Relaxed surfaces of Sb2OS2 (P4/nmm)

Miller indices refer to the conventional cell with roughly a = 3.8 Å, c = 13.1 Å. A slab's termination, or an adsorbate's site, needn't be the most stable one. Unless it was free, the lattice is the bulk crystal's, which may come from another functional.

A (001) slab (2 O, 4 S and 4 Sb atoms), relaxed in r2SCAN+rVV10 with the first 4 atoms held:
10
Lattice="3.8361 0 0 0 3.8361 0 0 0 24.6679" pbc="T T F"
Sb 0.959 0.959 11.116
O 2.877 0.959 12.334
O 0.959 2.877 12.334
Sb 2.877 2.877 13.552
S 0.959 0.959 7.196
Sb 2.877 2.877 7.42
S 2.877 2.877 9.813
S 0.959 0.959 14.855
Sb 0.959 0.959 17.248
S 2.877 2.877 17.472

A (110) slab (8 O, 16 S and 16 Sb atoms), relaxed in r2SCAN+rVV10 with the first 12 atoms held:
40
Lattice="5.4251 0 0 0 13.5372 0 0 0 25.1301" pbc="T T F"
O 1.356 0 11.209
O 4.069 0 11.209
Sb 0 1.218 12.565
S 2.713 2.528 12.565
Sb 2.713 4.934 12.565
S 0 5.194 12.565
S 2.713 8.343 12.565
Sb 0 8.603 12.565
S 0 11.01 12.565
Sb 2.713 12.319 12.565
O 1.356 0 13.921
O 4.069 0 13.921
Sb 2.713 4.718 6.816
S 2.713 2.344 6.966
S 0 5.145 6.954
Sb 0 1.347 7.605
O 1.275 0.099 8.634
O 4.15 0.099 8.634
S 2.713 5.27 9.227
Sb 0 5.184 9.392
S 0 2.711 9.694
Sb 2.713 1.148 9.759
S 2.713 11.044 9.895
Sb 0 12.373 9.912
S 0 8.364 10.104
Sb 2.713 8.693 10.053
S 2.713 5.174 15.026
Sb 0 4.844 15.077
Sb 2.713 1.164 15.219
S 0 2.493 15.235
S 2.713 10.826 15.436
Sb 0 12.389 15.372
Sb 2.713 8.353 15.738
S 0 8.267 15.903
O 1.437 13.439 16.496
O 3.988 13.439 16.496
Sb 2.713 12.19 17.525
S 2.713 8.393 18.176
S 0 11.193 18.164
Sb 0 8.819 18.314
